Relaxed surfaces of Na2Ba3Sr3Ca2B6N12 (R-3m)

Miller indices refer to the conventional cell with roughly a = 10.9 Å, c = 13.0 Å. A slab's termination, or an adsorbate's site, needn't be the most stable one. Unless it was free, the lattice is the bulk crystal's, which may come from another functional.

A (01-12) slab (12 B, 6 Ba, 4 Ca, 24 N, 4 Na and 6 Sr atoms), relaxed in r2SCAN with the first 24 atoms held:
56
Lattice="7.6581 0 0 0 10.9379 0 0 0 24.9138" pbc="T T F"
B 1.553 2.697 10.625
B 1.553 8.241 10.625
Sr 3.523 0 10.666
Na 7.352 0 10.666
B 5.492 2.697 10.708
Na 3.523 5.469 10.666
Ba 7.352 5.469 10.666
B 5.492 8.241 10.708
N 1.54 1.745 11.576
N 1.54 9.193 11.576
N 5.471 3.655 11.655
N 5.471 7.283 11.655
Ca 1.491 0 13.287
N 4.012 0 13.258
B 5.36 0 13.267
N 6.705 0 13.286
Ba 3.446 2.734 13.346
Sr 7.275 2.734 13.346
Ba 3.446 8.203 13.346
Sr 7.275 8.203 13.346
N 0.187 5.469 13.405
B 1.532 5.469 13.424
N 2.88 5.469 13.433
Ca 5.401 5.469 13.404
Ba 3.63 2.78 7.893
Ba 3.63 8.158 7.893
B 5.481 5.469 7.971
N 6.835 5.469 7.966
N 0.295 0 8.142
B 1.651 0 8.092
N 3.003 0 8.104
Ca 1.649 5.469 8.146
N 4.124 5.469 8.056
Ca 5.541 0 8.195
Sr 7.438 2.598 8.212
Sr 7.438 8.339 8.212
N 1.614 3.603 9.59
N 1.614 7.335 9.59
N 5.467 1.799 9.667
N 5.467 9.139 9.667
N 1.373 1.632 14.898
N 1.373 9.306 14.898
N 5.457 3.85 14.965
N 5.457 7.088 14.965
B 1.534 2.69 15.718
B 1.534 8.248 15.718
B 5.357 2.778 15.774
B 5.357 8.159 15.774
Na 3.596 0 15.937
Na 7.634 5.469 15.954
Sr 3.491 5.469 16.232
Ba 7.181 0 16.444
N 5.198 1.641 16.415
N 1.709 3.823 16.362
N 1.709 7.115 16.362
N 5.198 9.296 16.415

A (10-10) slab (24 B, 12 Ba, 8 Ca, 48 N, 8 Na and 12 Sr atoms), relaxed in r2SCAN with the first 56 atoms held:
112
Lattice="10.9379 0 0 0 12.9962 0 0 0 29.5725" pbc="T T F"
Na 0 2.166 12.2
Sr 5.469 2.166 12.2
B 5.469 5.35 12.156
Ca 0 5.486 12.2
Na 0 8.664 12.2
Ba 5.469 8.664 12.2
Ca 0 11.842 12.2
B 5.469 11.978 12.244
N 1.814 0.248 13.247
N 9.124 0.248 13.247
N 1.745 6.87 13.207
N 9.193 6.87 13.207
N 5.469 4.58 13.263
N 5.469 11.202 13.342
B 2.772 1.018 13.801
B 8.166 1.018 13.801
Ba 2.734 4.332 13.779
Ba 8.203 4.332 13.779
B 2.697 7.646 13.757
B 8.241 7.646 13.757
Sr 2.734 10.83 13.779
Sr 8.203 10.83 13.779
N 0 10.459 14.215
N 3.724 1.794 14.35
N 7.214 1.794 14.35
N 0 4.084 14.295
N 3.655 8.416 14.31
N 7.283 8.416 14.31
B 0 9.682 15.314
Ba 0 0 15.357
Na 5.469 0 15.357
Ca 5.469 3.178 15.357
B 0 3.314 15.401
Sr 0 6.498 15.357
Na 5.469 6.498 15.357
Ca 5.469 9.818 15.357
N 3.655 4.58 16.405
N 7.283 4.58 16.405
N 0 8.912 16.42
N 3.724 11.202 16.365
N 7.214 11.202 16.365
N 0 2.538 16.5
Sr 2.734 2.166 16.936
Sr 8.203 2.166 16.936
Ba 2.734 8.664 16.936
Ba 8.203 8.664 16.936
B 2.772 11.978 16.914
B 8.166 11.978 16.914
B 2.697 5.35 16.958
B 8.241 5.35 16.958
N 5.469 1.794 17.372
N 1.745 6.127 17.507
N 9.193 6.127 17.507
N 5.469 8.416 17.452
N 1.814 12.748 17.468
N 9.124 12.748 17.468
N 0 8.238 8.119
N 0 1.793 8.193
Ba 0 4.163 8.877
Na 5.469 9.011 8.948
B 0 0.881 9.135
B 0 7.472 9.183
Ca 5.469 1.243 9.299
Sr 0 10.356 9.251
Na 5.469 4.332 9.643
N 3.858 2.563 10.082
N 7.08 2.563 10.082
N 3.6 8.968 10.185
N 7.338 8.968 10.185
N 0 12.962 10.153
N 0 6.735 10.338
B 2.829 3.32 10.532
B 8.109 3.32 10.532
Ba 2.591 0.071 10.611
Ba 8.347 0.071 10.611
Sr 2.627 6.729 10.656
Sr 8.311 6.729 10.656
B 2.67 9.753 10.708
B 8.268 9.753 10.708
N 1.825 4.058 11.023
N 9.113 4.058 11.023
N 5.469 6.118 11.056
N 5.469 12.781 11.14
N 1.711 10.513 11.276
N 9.227 10.513 11.276
Na 0 4.208 18.291
Na 0 10.67 18.286
Sr 5.469 11.024 18.375
B 5.469 1.037 18.456
Ca 0 1.188 18.455
Ca 0 7.63 18.481
B 5.469 7.786 18.622
Ba 5.469 4.041 19.054
N 1.813 2.246 19.359
N 9.125 2.246 19.359
N 1.735 8.778 19.52
N 9.203 8.778 19.52
N 5.469 0.304 19.578
N 5.469 7.197 19.842
Sr 2.966 6.502 19.914
Sr 7.972 6.502 19.914
B 2.474 3.256 19.961
B 8.464 3.256 19.961
B 2.685 9.603 19.97
B 8.253 9.603 19.97
Ba 3.024 0.072 20.293
Ba 7.914 0.072 20.293
N 3.722 10.391 20.319
N 7.216 10.391 20.319
N 3.231 4.222 20.465
N 7.707 4.222 20.465
Ca 5.469 9.202 21.113

A (11-20) slab (12 B, 6 Ba, 4 Ca, 24 N, 4 Na and 6 Sr atoms), relaxed in r2SCAN with the first 24 atoms held:
56
Lattice="7.6581 0 0 -0.3063 10.7169 0 0 0 24.9928" pbc="T T F"
Sr -0.077 2.679 10.634
Ba 3.752 2.679 10.634
B 1.707 5.317 10.597
B 5.645 5.4 10.597
Sr -0.23 8.038 10.634
Ba 3.599 8.038 10.634
B 5.798 0.041 10.672
B 1.553 10.676 10.672
N 1.846 0.91 11.624
N 1.727 4.37 11.555
N 5.624 6.347 11.555
N 5.506 9.807 11.624
Na 0 0 13.369
Sr 3.829 0 13.369
Ca 1.798 2.621 13.369
N 4.318 2.592 13.369
B 5.666 2.601 13.369
N 7.012 2.62 13.369
Ba -0.153 5.358 13.369
Na 3.676 5.358 13.369
N 0.34 8.097 13.369
B 1.686 8.116 13.369
N 3.033 8.125 13.369
Ca 5.554 8.096 13.369
Ba 0 0 7.845
B 1.851 2.784 7.891
N 3.209 2.831 7.881
N 4.143 7.886 7.881
B 5.501 7.933 7.891
N 0.497 2.734 8.007
Ca 5.685 2.707 8.012
Ca 1.666 8.01 8.012
N 6.855 7.983 8.007
Sr 3.676 5.358 8.106
Na 3.829 0 8.322
Na -0.153 5.358 8.314
N 5.796 0.933 9.618
N 5.641 4.482 9.576
N 1.711 6.235 9.576
N 1.556 9.784 9.618
N 1.886 0.978 14.925
N 5.465 9.739 14.925
N 1.799 4.197 15.032
N 5.552 6.52 15.032
B 5.763 0.007 15.84
B 1.698 5.311 15.781
B 5.653 5.406 15.781
B 1.588 10.71 15.84
Sr 7.525 2.542 16.073
Sr -0.173 8.175 16.073
Ba 3.788 2.68 16.432
N 5.811 4.264 16.422
N 1.541 6.453 16.422
Ba 3.563 8.037 16.432
N 5.732 0.991 16.72
N 1.62 9.726 16.72

A (12-32) slab (24 B, 12 Ba, 8 Ca, 48 N, 8 Na and 12 Sr atoms), relaxed in r2SCAN with the first 42 atoms held:
112
Lattice="10.7213 0 0 -0.2188 13.3505 0 0 0 29.5241" pbc="T T F"
N 5.999 2.411 12.147
N 9.427 9.135 12.217
N 5.965 9.203 12.193
Ca 7.71 0.982 13.148
B 2.485 1.008 13.185
Ba 2.352 4.343 13.182
Ba 7.713 4.343 13.182
B 2.219 7.679 13.18
Ca 7.716 7.705 13.217
Sr 2.243 11.019 13.182
Sr 7.603 11.019 13.182
N 5.78 12.902 14.148
N 9.427 6.276 14.218
N 9.241 12.834 14.172
N 2.455 1.78 14.289
N 5.965 6.231 14.274
N 2.199 8.451 14.282
B 4.829 12.115 14.683
B 10.189 12.053 14.726
Sr 5.032 2.103 14.75
Na 10.393 2.103 14.75
B 5.017 5.442 14.818
B 10.378 5.504 14.774
Ba 4.923 8.778 14.75
Na 10.284 8.778 14.75
N 7.609 2.426 15.212
N 7.647 9.106 15.218
N 3.881 11.326 15.227
N 0.605 4.722 15.329
N 0.419 11.281 15.283
N 4.066 4.655 15.353
B 7.58 3.199 16.316
Sr 2.243 6.538 16.318
Sr 7.603 6.538 16.318
Ca 2.131 9.852 16.284
B 7.627 9.877 16.321
Ba 2.133 13.213 16.318
Ba 7.494 13.213 16.318
Ca 2.355 3.224 16.353
N 0.419 8.422 17.284
N 3.881 8.354 17.307
N 4.066 1.795 17.354
Na 10.248 11.068 8.409
B 0.338 0.739 8.676
Na 10.193 4.243 8.745
B 0.128 7.434 8.665
N 10.336 8.656 8.719
N 1.056 13.132 8.85
N 10.294 1.779 8.985
N 0.875 6.361 8.999
N 8.216 11.412 9.407
N 8.056 4.478 9.6
Ba 7.868 8.907 9.709
Sr 7.96 2.113 9.943
Ba 2.144 8.786 9.956
Sr 2.065 2.047 10.2
Ca 2.373 5.307 10.219
Ca 2.379 12.055 10.252
B 7.629 12.181 10.294
B 7.759 5.493 10.372
N 3.928 3.697 10.975
N 0.642 4.007 11.19
N 0.718 10.631 11.238
N 3.936 10.649 11.193
N 7.619 6.478 11.302
N 7.328 13.003 11.328
Ba 10.097 13.109 11.298
Sr 10.257 6.557 11.383
B 4.982 3.054 11.531
B 10.414 3.198 11.712
B 4.969 9.93 11.663
B 10.417 9.88 11.71
Na 5.248 6.68 11.827
Na 4.996 13.17 11.837
N 2.289 6.947 12.042
N 2.514 0.241 12.078
N 9.508 2.394 12.284
N 7.56 3.963 17.444
N 7.627 10.606 17.481
N 0.542 1.769 17.616
Sr 10.243 10.904 17.597
Na 4.848 4.45 17.67
Na 4.627 11.134 17.747
Ba 10.379 4.355 17.807
B 4.917 0.92 17.903
B 4.805 7.562 17.861
B 10.164 7.695 17.859
B 10.238 1.082 18.161
N 2.324 4.545 18.242
N 1.974 11.155 18.272
N 5.823 0.088 18.449
N 5.779 6.781 18.388
N 9.159 6.954 18.391
N 9.157 0.419 18.653
Sr 7.122 2.136 19.244
Ca 7.475 5.468 19.214
B 2.092 12.09 19.245
B 2.338 5.386 19.299
Ca 7.318 12.17 19.299
Ba 7.235 8.765 19.417
Sr 2.599 2.121 19.528
Ba 2.365 8.782 19.721
N 2.256 13.043 20.15
N 2.366 6.237 20.312
N 6.307 4.307 20.698
N 6.082 10.978 20.746
N 4.749 2.176 20.991
B 5.46 3.296 20.978
Sr 4.63 6.254 21.072
N 4.768 8.7 21.109
B 5.337 9.899 21.058
Ba 4.375 12.995 21.442
